Relaxed structures: Fm-3m Au(100) on P63/mmc Na3Sb(0001)

15 cells of Au(100) on 5 of Na3Sb(0001), with [01-2] along [1-100]; the film is strained by −0.2% and −4.0% in the plane and +3.2% along its normal. The learned potential PET-MAD placed the film on the substrate, for up to three pairs of terminations. DFT then relaxed up to 6 Å on each side of the interface, with the rest of the substrate held and the rest of the film rigid, and the same atoms of each slab alone.

The interface (Au90Na75Sb25), relaxed in r2SCAN+rVV10:
190
Lattice="0 9.1766 0 -13.2453 -4.5883 0 0 0 48" pbc="T T F"
Na -13.237 -1.526 6.802
Na -7.939 -1.526 6.802
Na -10.588 3.063 6.802
Na -5.29 3.063 6.802
Na -2.641 7.651 6.802
Sb -10.594 -3.057 8.198
Sb -13.243 1.532 8.198
Sb -7.945 1.532 8.198
Sb -2.647 1.532 8.198
Sb -5.296 6.12 8.198
Na -13.241 -4.586 8.357
Na -10.592 0.002 8.357
Na -5.294 0.002 8.357
Na -7.943 4.59 8.357
Na -2.645 4.59 8.357
Na -7.947 -1.531 9.865
Na -10.596 3.057 9.865
Na -5.298 3.057 9.865
Na 0 3.057 9.865
Na -2.649 7.646 9.865
Na -10.596 -3.059 11.386
Na -7.947 1.529 11.386
Na -2.649 1.529 11.386
Na -5.298 6.118 11.386
Na 0 6.118 11.386
Sb -7.947 -1.529 12.954
Na -10.596 0 12.954
Na -5.298 0 12.954
Na 0 0 12.954
Sb -10.596 3.059 12.954
Sb -5.298 3.059 12.954
Sb 0 3.059 12.954
Na -7.947 4.588 12.954
Na -2.649 4.588 12.954
Sb -2.649 7.647 12.954
Na -10.596 -3.059 14.521
Na -7.947 1.529 14.521
Na -2.649 1.529 14.521
Na -5.298 6.118 14.521
Na 0 6.118 14.521
Na -7.947 -1.529 16.1
Na -10.596 3.059 16.1
Na -5.298 3.059 16.1
Na 0 3.059 16.1
Na -2.649 7.647 16.1
Sb -10.596 -3.059 17.667
Na -10.596 0 17.667
Na -5.298 0 17.667
Na 0 0 17.667
Sb -7.947 1.529 17.667
Sb -2.649 1.529 17.667
Na -7.947 4.588 17.667
Na -2.649 4.588 17.667
Sb -5.298 6.118 17.667
Sb 0 6.118 17.667
Na -7.947 -1.529 19.235
Na -10.596 3.059 19.235
Na -5.298 3.059 19.235
Na 0 3.059 19.235
Na -2.649 7.647 19.235
Na -10.596 -3.059 20.814
Na -7.947 1.529 20.814
Na -2.649 1.529 20.814
Na -5.298 6.118 20.814
Na 0 6.118 20.814
Sb -7.947 -1.529 22.381
Na -10.596 0 22.381
Na -5.298 0 22.381
Na 0 0 22.381
Sb -10.596 3.059 22.381
Sb -5.298 3.059 22.381
Sb 0 3.059 22.381
Na -7.947 4.588 22.381
Na -2.649 4.588 22.381
Sb -2.649 7.647 22.381
Na -0.014 6.208 23.84
Na -7.859 1.616 23.938
Na -5.456 6.143 23.878
Na -10.563 -3.114 24.016
Na -2.576 1.379 24.163
Na -10.623 2.818 25.397
Na -2.761 7.077 25.41
Na -7.903 -1.367 25.522
Na -13.105 -1.239 25.491
Na -5.194 3.223 25.522
Sb -0.033 6.291 26.923
Sb -5.375 6.205 26.951
Sb -7.956 1.587 27.065
Sb -10.636 -2.859 27.161
Na -8.069 4.636 27.35
Na -0.022 0.321 27.652
Sb -2.719 1.799 27.798
Na -10.503 0.153 27.925
Na -5.305 -0.042 28.019
Na -2.89 4.872 28.138
Na -10.809 3.247 28.181
Na -2.336 7.788 28.324
Na -5.64 3.232 28.386
Na -0.023 3.62 28.425
Na -7.962 -1.763 28.453
Au -8.242 2.316 29.755
Au -10.007 5.665 29.849
Au -2.978 0.443 30.364
Au -2.024 3.122 30.423
Au -1.096 5.888 30.428
Au -7.341 4.978 30.465
Au -12.494 -2.51 30.61
Au -11.699 0.364 30.629
Au -3.798 6.817 30.559
Au -0.211 8.595 30.554
Au -6.376 -1.347 30.694
Au -9.014 -0.283 30.675
Au -5.654 1.4 30.673
Au -10.798 3.055 30.825
Au -4.653 4.149 30.762
Au -8.248 -2.355 32.56
Au -1.144 1.286 32.634
Au -0.268 3.995 32.606
Au -9.034 4.131 32.63
Au -1.999 7.766 32.617
Au -10.824 -1.444 32.677
Au -4.579 -0.444 32.701
Au -3.742 2.274 32.717
Au -6.462 3.177 32.706
Au -11.691 4.981 32.728
Au -2.829 5.03 32.702
Au -7.28 0.432 32.804
Au -9.917 1.343 32.826
Au -12.647 2.177 32.768
Au -5.564 5.963 32.757
Au -9.937 -3.247 34.799
Au -12.602 -2.354 34.809
Au -6.405 -1.414 34.843
Au -9.062 -0.527 34.846
Au -11.736 0.376 34.844
Au -2.858 0.428 34.83
Au -8.167 2.287 34.848
Au -10.827 3.179 34.847
Au -1.987 3.17 34.823
Au -4.642 4.111 34.84
Au -7.307 5.029 34.813
Au -1.127 5.915 34.831
Au -3.749 6.858 34.817
Au -0.236 8.669 34.832
Au -5.508 1.354 34.854
Au -8.177 -2.333 36.97
Au -10.826 -1.415 36.97
Au -4.645 -0.498 36.97
Au -7.294 0.42 36.97
Au -9.943 1.338 36.97
Au -1.113 1.338 36.97
Au -12.592 2.255 36.97
Au -3.762 2.255 36.97
Au -6.411 3.173 36.97
Au -9.06 4.091 36.97
Au -0.23 4.091 36.97
Au -11.709 5.008 36.97
Au -2.879 5.008 36.97
Au -5.528 5.926 36.97
Au -1.996 7.761 36.97
Au -9.948 -3.26 39.107
Au -12.597 -2.342 39.107
Au -6.416 -1.425 39.107
Au -9.065 -0.507 39.107
Au -11.714 0.411 39.107
Au -2.884 0.411 39.107
Au -5.533 1.328 39.107
Au -8.182 2.246 39.107
Au -10.831 3.164 39.107
Au -2.001 3.164 39.107
Au -4.65 4.081 39.107
Au -7.299 4.999 39.107
Au -1.118 5.917 39.107
Au -3.767 6.835 39.107
Au -0.235 8.67 39.107
Au -8.181 -2.341 41.231
Au -10.83 -1.424 41.231
Au -4.649 -0.506 41.231
Au -7.298 0.411 41.231
Au -9.947 1.329 41.231
Au -1.116 1.329 41.231
Au -12.596 2.247 41.231
Au -3.765 2.247 41.231
Au -6.415 3.164 41.231
Au -9.064 4.082 41.231
Au -0.233 4.082 41.231
Au -11.713 5 41.231
Au -2.882 5 41.231
Au -5.532 5.917 41.231
Au -1.999 7.753 41.231

The strained slab of Fm-3m Au(100) alone (Au90), relaxed in r2SCAN+rVV10:
90
Lattice="0 9.1766 0 -13.2453 -4.5883 0 0 0 24" pbc="T T F"
Au -9.938 -3.244 6.695
Au -12.587 -2.326 6.695
Au -6.405 -1.408 6.695
Au -9.055 -0.491 6.695
Au -11.704 0.427 6.695
Au -2.873 0.427 6.695
Au -5.522 1.345 6.695
Au -8.172 2.262 6.695
Au -10.82 3.18 6.695
Au -1.99 3.18 6.695
Au -4.639 4.098 6.695
Au -7.289 5.015 6.695
Au -1.107 5.933 6.695
Au -3.756 6.851 6.695
Au -0.224 8.686 6.695
Au -8.173 -2.325 8.8
Au -10.822 -1.408 8.8
Au -4.641 -0.49 8.8
Au -7.29 0.428 8.8
Au -9.939 1.345 8.8
Au -1.108 1.345 8.8
Au -12.588 2.263 8.8
Au -3.757 2.263 8.8
Au -6.407 3.181 8.8
Au -9.056 4.098 8.8
Au -0.225 4.098 8.8
Au -11.705 5.016 8.8
Au -2.874 5.016 8.8
Au -5.524 5.934 8.8
Au -1.991 7.769 8.8
Au -9.939 -3.242 10.924
Au -12.588 -2.324 10.924
Au -6.407 -1.406 10.924
Au -9.056 -0.489 10.924
Au -11.705 0.429 10.924
Au -2.875 0.429 10.924
Au -5.524 1.346 10.924
Au -8.173 2.264 10.924
Au -10.822 3.182 10.924
Au -1.992 3.182 10.924
Au -4.641 4.099 10.924
Au -7.29 5.017 10.924
Au -1.109 5.935 10.924
Au -3.758 6.852 10.924
Au -0.226 8.688 10.924
Au -8.172 -2.324 13.06
Au -10.822 -1.406 13.06
Au -4.641 -0.489 13.06
Au -7.29 0.429 13.06
Au -9.939 1.347 13.06
Au -1.108 1.347 13.06
Au -12.588 2.264 13.06
Au -3.757 2.264 13.06
Au -6.407 3.182 13.06
Au -9.056 4.1 13.06
Au -0.225 4.1 13.06
Au -11.705 5.017 13.06
Au -2.874 5.017 13.06
Au -5.524 5.935 13.06
Au -1.991 7.77 13.06
Au -9.943 -3.251 15.196
Au -12.593 -2.333 15.196
Au -6.411 -1.415 15.196
Au -9.06 -0.498 15.196
Au -11.71 0.42 15.196
Au -2.879 0.42 15.196
Au -5.528 1.338 15.196
Au -8.177 2.255 15.196
Au -10.826 3.173 15.196
Au -1.996 3.173 15.196
Au -4.645 4.091 15.196
Au -7.294 5.008 15.196
Au -1.113 5.926 15.196
Au -3.762 6.844 15.196
Au -0.23 8.679 15.196
Au -8.176 -2.332 17.321
Au -10.825 -1.415 17.321
Au -4.644 -0.497 17.321
Au -7.293 0.421 17.321
Au -9.942 1.338 17.321
Au -1.112 1.338 17.321
Au -12.591 2.256 17.321
Au -3.761 2.256 17.321
Au -6.41 3.174 17.321
Au -9.059 4.091 17.321
Au -0.229 4.091 17.321
Au -11.708 5.009 17.321
Au -2.878 5.009 17.321
Au -5.527 5.927 17.321
Au -1.995 7.762 17.321
